Relaxed structures from a DFT study of Hhfac adsorbed on Al-terminated θ-CuAl2(001)

They can include metastable forms and reference structures, such as a clean host or a free molecule. Learned potentials proposed many of the starting structures, and made any amorphous part.

A slab (Al80C5Cu30F6H2O2), relaxed in rev-vdW-DF2 with the first 60 atoms held:
125
Lattice="13.5152 0 0 0 13.5152 0 0 0 25" pbc="T T F"
Al 2.275 0.068 6
Al 5.474 0.428 6
Al 13.447 2.275 6
Al 3.131 2.635 6
Al 7.681 2.771 6
Al 10.88 3.131 6
Al 5.338 4.978 6
Al 8.537 5.338 6
Al 13.087 5.474 6
Al 2.771 5.834 6
Al 10.744 7.681 6
Al 0.428 8.041 6
Al 4.978 8.177 6
Al 8.177 8.537 6
Al 2.635 10.384 6
Al 5.834 10.744 6
Al 10.384 10.88 6
Al 0.068 11.24 6
Al 8.041 13.087 6
Al 11.24 13.447 6
Cu 0 0 7.218
Cu 9.461 1.352 7.218
Cu 5.406 2.703 7.218
Cu 1.352 4.055 7.218
Cu 10.812 5.406 7.218
Cu 6.758 6.758 7.218
Cu 2.703 8.109 7.218
Cu 12.164 9.461 7.218
Cu 8.109 10.812 7.218
Cu 4.055 12.164 7.218
Al 3.987 0.924 8.435
Al 7.186 1.284 8.435
Al 11.736 1.419 8.435
Al 1.419 1.779 8.435
Al 9.393 3.627 8.435
Al 12.591 3.987 8.435
Al 3.627 4.122 8.435
Al 6.826 4.482 8.435
Al 1.284 6.33 8.435
Al 4.482 6.69 8.435
Al 9.033 6.826 8.435
Al 12.232 7.186 8.435
Al 6.69 9.033 8.435
Al 9.889 9.393 8.435
Al 0.924 9.529 8.435
Al 4.122 9.889 8.435
Al 12.096 11.736 8.435
Al 1.779 12.096 8.435
Al 6.33 12.232 8.435
Al 9.529 12.591 8.435
Cu 0 0 9.653
Cu 9.461 1.352 9.653
Cu 5.406 2.703 9.653
Cu 1.352 4.055 9.653
Cu 10.812 5.406 9.653
Cu 6.758 6.758 9.653
Cu 2.703 8.109 9.653
Cu 12.164 9.461 9.653
Cu 8.109 10.812 9.653
Cu 4.055 12.164 9.653
Al 7.982 13.107 10.749
Al 13.436 2.259 10.814
Al 3.103 2.592 10.774
Al 7.693 2.779 10.815
Al 10.914 3.107 10.786
Al 5.311 4.978 10.82
Al 8.534 5.313 10.806
Al 13.094 5.471 10.844
Al 2.766 5.823 10.821
Al 10.744 7.685 10.815
Al 4.977 8.201 10.82
Al 8.198 8.529 10.814
Al 2.591 10.416 10.764
Al 5.819 10.738 10.818
Al 10.41 10.924 10.829
Al 2.243 0.056 10.853
Al 5.438 0.432 10.854
Al 0.426 8.053 10.854
Al 0.042 11.265 10.851
Al 11.243 13.441 10.874
Cu 13.484 13.512 12.034
Cu 9.493 1.347 12.117
Cu 5.406 2.695 12.138
Cu 10.829 5.386 12.124
Cu 6.747 6.75 12.124
Cu 2.698 8.126 12.134
Cu 8.133 10.806 12.135
Cu 1.323 4.016 12.151
Cu 12.178 9.486 12.16
Cu 3.997 12.196 12.168
Al 3.784 1.033 13.04
Al 12.504 3.778 13.045
Al 1.081 9.785 13.028
Al 9.456 12.626 13.048
Al 7.192 1.222 13.075
Al 9.405 3.61 13.1
Al 3.605 4.117 13.089
Al 6.913 4.45 13.066
Al 1.241 6.339 13.098
Al 4.444 6.611 13.069
Al 9.034 6.81 13.097
Al 12.275 7.163 13.094
Al 6.623 9.047 13.074
Al 9.88 9.278 13.059
Al 4.141 9.912 13.091
Al 6.335 12.259 13.09
Al 11.72 1.258 13.329
Al 1.22 1.779 13.286
Al 12.4 11.579 13.431
Al 1.748 12.395 13.436
O 10.786 12.311 14.265
C 11.674 13.372 14.897
O 0.811 1.156 15.116
C 12.952 12.558 15.151
C 0.836 13.178 15.183
H 0.083 1.508 15.68
F 9.767 0.876 15.934
H 12.805 11.902 16.025
C 10.986 0.309 16.162
C 1.579 12.865 16.465
F 2.845 13.36 16.455
F 1.669 11.521 16.647
F 11.768 1.279 16.755
F 10.789 12.861 17.093
F 0.977 13.378 17.581

A slab (Al80C5Cu30F6H2O2), relaxed in rev-vdW-DF2 with the first 60 atoms held:
125
Lattice="13.5152 0 0 0 13.5152 0 0 0 25" pbc="T T F"
Al 2.275 0.068 6
Al 5.474 0.428 6
Al 13.447 2.275 6
Al 3.131 2.635 6
Al 7.681 2.771 6
Al 10.88 3.131 6
Al 5.338 4.978 6
Al 8.537 5.338 6
Al 13.087 5.474 6
Al 2.771 5.834 6
Al 10.744 7.681 6
Al 0.428 8.041 6
Al 4.978 8.177 6
Al 8.177 8.537 6
Al 2.635 10.384 6
Al 5.834 10.744 6
Al 10.384 10.88 6
Al 0.068 11.24 6
Al 8.041 13.087 6
Al 11.24 13.447 6
Cu 0 0 7.218
Cu 9.461 1.352 7.218
Cu 5.406 2.703 7.218
Cu 1.352 4.055 7.218
Cu 10.812 5.406 7.218
Cu 6.758 6.758 7.218
Cu 2.703 8.109 7.218
Cu 12.164 9.461 7.218
Cu 8.109 10.812 7.218
Cu 4.055 12.164 7.218
Al 3.987 0.924 8.435
Al 7.186 1.284 8.435
Al 11.736 1.419 8.435
Al 1.419 1.779 8.435
Al 9.393 3.627 8.435
Al 12.591 3.987 8.435
Al 3.627 4.122 8.435
Al 6.826 4.482 8.435
Al 1.284 6.33 8.435
Al 4.482 6.69 8.435
Al 9.033 6.826 8.435
Al 12.232 7.186 8.435
Al 6.69 9.033 8.435
Al 9.889 9.393 8.435
Al 0.924 9.529 8.435
Al 4.122 9.889 8.435
Al 12.096 11.736 8.435
Al 1.779 12.096 8.435
Al 6.33 12.232 8.435
Al 9.529 12.591 8.435
Cu 0 0 9.653
Cu 9.461 1.352 9.653
Cu 5.406 2.703 9.653
Cu 1.352 4.055 9.653
Cu 10.812 5.406 9.653
Cu 6.758 6.758 9.653
Cu 2.703 8.109 9.653
Cu 12.164 9.461 9.653
Cu 8.109 10.812 9.653
Cu 4.055 12.164 9.653
Al 2.28 0.083 10.814
Al 5.511 0.435 10.766
Al 3.137 2.613 10.818
Al 5.362 4.963 10.847
Al 8.532 5.297 10.779
Al 13.091 5.483 10.788
Al 2.809 5.808 10.802
Al 10.71 7.686 10.819
Al 0.418 8.025 10.819
Al 4.993 8.211 10.81
Al 8.181 8.543 10.821
Al 2.614 10.396 10.808
Al 10.368 10.894 10.794
Al 0.062 11.241 10.848
Al 8.041 13.11 10.805
Al 11.225 13.421 10.756
Al 13.392 2.274 10.865
Al 7.71 2.761 10.861
Al 10.887 3.127 10.905
Al 5.856 10.776 10.874
Cu 9.478 1.352 12.016
Cu 1.336 4.015 12.133
Cu 10.802 5.394 12.115
Cu 6.749 6.763 12.123
Cu 2.697 8.102 12.12
Cu 4.083 12.171 12.133
Cu 13.498 13.503 12.139
Cu 5.466 2.692 12.163
Cu 12.139 9.463 12.153
Cu 8.117 10.885 12.184
Al 7.021 4.473 13.043
Al 11.813 11.749 13.029
Al 6.392 12.584 13.014
Al 4.016 0.929 13.116
Al 1.512 1.716 13.08
Al 3.637 4.125 13.102
Al 12.604 4.056 13.145
Al 1.251 6.316 13.074
Al 4.45 6.618 13.069
Al 9.015 6.793 13.115
Al 12.277 7.156 13.075
Al 6.662 9.052 13.099
Al 9.827 9.309 13.093
Al 0.942 9.59 13.083
Al 4.167 9.865 13.081
Al 1.798 12.069 13.095
Al 11.569 0.953 13.275
Al 9.521 3.605 13.347
Al 7.401 1.579 13.431
Al 9.304 12.78 13.359
O 12.17 3.212 14.612
C 11.325 2.091 14.952
O 9.099 0.129 15.143
C 9.862 2.575 15.085
C 8.674 1.569 15.157
H 9.844 0.007 15.783
H 9.803 3.266 15.946
F 13.238 1.206 16.092
C 11.938 1.568 16.242
C 7.881 1.726 16.439
F 6.802 0.896 16.481
F 7.413 2.999 16.551
F 11.287 0.415 16.686
F 11.885 2.436 17.274
F 8.602 1.467 17.57

A slab (Al80C5Cu30F6H2O2), relaxed in rev-vdW-DF2 with the first 60 atoms held:
125
Lattice="13.5152 0 0 0 13.5152 0 0 0 25" pbc="T T F"
Al 2.275 0.068 6
Al 5.474 0.428 6
Al 13.447 2.275 6
Al 3.131 2.635 6
Al 7.681 2.771 6
Al 10.88 3.131 6
Al 5.338 4.978 6
Al 8.537 5.338 6
Al 13.087 5.474 6
Al 2.771 5.834 6
Al 10.744 7.681 6
Al 0.428 8.041 6
Al 4.978 8.177 6
Al 8.177 8.537 6
Al 2.635 10.384 6
Al 5.834 10.744 6
Al 10.384 10.88 6
Al 0.068 11.24 6
Al 8.041 13.087 6
Al 11.24 13.447 6
Cu 0 0 7.218
Cu 9.461 1.352 7.218
Cu 5.406 2.703 7.218
Cu 1.352 4.055 7.218
Cu 10.812 5.406 7.218
Cu 6.758 6.758 7.218
Cu 2.703 8.109 7.218
Cu 12.164 9.461 7.218
Cu 8.109 10.812 7.218
Cu 4.055 12.164 7.218
Al 3.987 0.924 8.435
Al 7.186 1.284 8.435
Al 11.736 1.419 8.435
Al 1.419 1.779 8.435
Al 9.393 3.627 8.435
Al 12.591 3.987 8.435
Al 3.627 4.122 8.435
Al 6.826 4.482 8.435
Al 1.284 6.33 8.435
Al 4.482 6.69 8.435
Al 9.033 6.826 8.435
Al 12.232 7.186 8.435
Al 6.69 9.033 8.435
Al 9.889 9.393 8.435
Al 0.924 9.529 8.435
Al 4.122 9.889 8.435
Al 12.096 11.736 8.435
Al 1.779 12.096 8.435
Al 6.33 12.232 8.435
Al 9.529 12.591 8.435
Cu 0 0 9.653
Cu 9.461 1.352 9.653
Cu 5.406 2.703 9.653
Cu 1.352 4.055 9.653
Cu 10.812 5.406 9.653
Cu 6.758 6.758 9.653
Cu 2.703 8.109 9.653
Cu 12.164 9.461 9.653
Cu 8.109 10.812 9.653
Cu 4.055 12.164 9.653
Al 0.433 8.013 10.748
Al 2.275 0.107 10.818
Al 5.519 0.407 10.76
Al 7.69 2.8 10.813
Al 10.942 3.129 10.788
Al 5.285 4.979 10.795
Al 8.533 5.33 10.818
Al 13.121 5.483 10.8
Al 8.19 8.528 10.811
Al 2.612 10.37 10.815
Al 5.806 10.697 10.804
Al 10.4 10.919 10.805
Al 0.078 11.247 10.815
Al 8.047 13.09 10.817
Al 13.502 2.26 10.867
Al 3.125 2.631 10.855
Al 2.739 5.807 10.862
Al 10.751 7.687 10.851
Al 4.948 8.14 10.86
Al 11.269 13.478 10.863
Cu 1.352 4.01 12.033
Cu 9.473 1.375 12.139
Cu 5.397 2.684 12.103
Cu 10.836 5.453 12.128
Cu 6.737 6.753 12.131
Cu 12.163 9.451 12.129
Cu 8.098 10.819 12.119
Cu 4.019 12.15 12.134
Cu 0.041 0.072 12.207
Cu 2.655 8.001 12.193
Al 3.947 0.906 12.994
Al 12.595 7.139 12.976
Al 7.172 1.232 13.07
Al 11.761 1.641 13.068
Al 9.359 3.683 13.076
Al 6.831 4.467 13.097
Al 4.441 6.484 13.075
Al 9.025 6.876 13.092
Al 6.613 9.06 13.076
Al 9.862 9.359 13.077
Al 0.914 9.487 13.118
Al 4.106 9.839 13.101
Al 12.079 11.744 13.091
Al 1.719 11.973 13.06
Al 6.321 12.274 13.068
Al 9.588 12.577 13.086
Al 12.606 4.168 13.226
Al 3.641 3.983 13.3
Al 1.534 5.969 13.499
Al 1.013 2.063 13.58
O 2.718 1.491 14.224
C 2.937 2.859 14.888
O 13.076 4.673 15.079
C 1.076 4.726 15.222
C 1.521 3.269 15.251
F 4.928 1.768 15.647
H 12.73 4.036 15.745
C 3.865 2.548 16.047
H 1.2 2.79 16.2
C 1.26 5.479 16.527
F 0.704 6.724 16.488
F 4.393 3.674 16.577
F 2.569 5.634 16.814
F 3.273 1.863 17.063
F 0.68 4.846 17.601

A slab (Al80C5Cu30F6H2O2), relaxed in rev-vdW-DF2 with the first 60 atoms held:
125
Lattice="13.5152 0 0 0 13.5152 0 0 0 25" pbc="T T F"
Al 2.275 0.068 6
Al 5.474 0.428 6
Al 13.447 2.275 6
Al 3.131 2.635 6
Al 7.681 2.771 6
Al 10.88 3.131 6
Al 5.338 4.978 6
Al 8.537 5.338 6
Al 13.087 5.474 6
Al 2.771 5.834 6
Al 10.744 7.681 6
Al 0.428 8.041 6
Al 4.978 8.177 6
Al 8.177 8.537 6
Al 2.635 10.384 6
Al 5.834 10.744 6
Al 10.384 10.88 6
Al 0.068 11.24 6
Al 8.041 13.087 6
Al 11.24 13.447 6
Cu 0 0 7.218
Cu 9.461 1.352 7.218
Cu 5.406 2.703 7.218
Cu 1.352 4.055 7.218
Cu 10.812 5.406 7.218
Cu 6.758 6.758 7.218
Cu 2.703 8.109 7.218
Cu 12.164 9.461 7.218
Cu 8.109 10.812 7.218
Cu 4.055 12.164 7.218
Al 3.987 0.924 8.435
Al 7.186 1.284 8.435
Al 11.736 1.419 8.435
Al 1.419 1.779 8.435
Al 9.393 3.627 8.435
Al 12.591 3.987 8.435
Al 3.627 4.122 8.435
Al 6.826 4.482 8.435
Al 1.284 6.33 8.435
Al 4.482 6.69 8.435
Al 9.033 6.826 8.435
Al 12.232 7.186 8.435
Al 6.69 9.033 8.435
Al 9.889 9.393 8.435
Al 0.924 9.529 8.435
Al 4.122 9.889 8.435
Al 12.096 11.736 8.435
Al 1.779 12.096 8.435
Al 6.33 12.232 8.435
Al 9.529 12.591 8.435
Cu 0 0 9.653
Cu 9.461 1.352 9.653
Cu 5.406 2.703 9.653
Cu 1.352 4.055 9.653
Cu 10.812 5.406 9.653
Cu 6.758 6.758 9.653
Cu 2.703 8.109 9.653
Cu 12.164 9.461 9.653
Cu 8.109 10.812 9.653
Cu 4.055 12.164 9.653
Al 2.283 0.092 10.771
Al 5.507 0.402 10.803
Al 13.414 2.277 10.823
Al 3.122 2.63 10.82
Al 7.694 2.803 10.809
Al 10.884 3.136 10.819
Al 5.314 4.991 10.806
Al 13.075 5.496 10.792
Al 10.76 7.71 10.825
Al 0.417 8.029 10.784
Al 4.988 8.187 10.807
Al 8.224 8.54 10.762
Al 2.586 10.385 10.84
Al 5.841 10.72 10.814
Al 8.061 13.074 10.843
Al 11.233 13.409 10.782
Al 8.558 5.363 10.865
Al 2.757 5.837 10.857
Al 10.418 10.871 10.855
Al 0.069 11.239 10.878
Cu 12.21 9.469 12.025
Cu 9.446 1.357 12.122
Cu 5.396 2.694 12.12
Cu 6.788 6.759 12.128
Cu 2.688 8.091 12.14
Cu 4.027 12.115 12.139
Cu 13.493 13.493 12.135
Cu 1.325 4.062 12.153
Cu 10.82 5.479 12.179
Cu 8.167 10.805 12.153
Al 0.99 6.364 13.044
Al 9.095 7.151 13.01
Al 9.717 12.583 13.04
Al 3.947 0.907 13.072
Al 7.149 1.212 13.068
Al 11.708 1.404 13.112
Al 1.463 1.754 13.077
Al 9.369 3.648 13.098
Al 12.533 3.915 13.087
Al 3.641 4.182 13.086
Al 6.87 4.454 13.078
Al 4.504 6.659 13.093
Al 6.75 9.027 13.12
Al 4.243 9.808 13.056
Al 1.763 12.153 13.102
Al 6.337 12.236 13.096
Al 0.853 9.198 13.287
Al 12.198 11.693 13.345
Al 12.031 7.39 13.378
Al 10.084 9.666 13.388
O 1.396 10.855 14.279
C 0.368 10.046 15.025
C 11.296 9.684 15.144
C 12.508 10.676 15.112
O 11.723 8.245 15.163
H 12.449 8.134 15.825
H 12.434 11.361 15.977
F 2.28 9.184 16.177
C 1.029 9.69 16.326
F 9.368 9.048 16.405
C 10.456 9.868 16.393
F 9.997 11.147 16.463
F 0.288 8.704 16.963
F 1.129 10.713 17.215
F 11.125 9.623 17.558
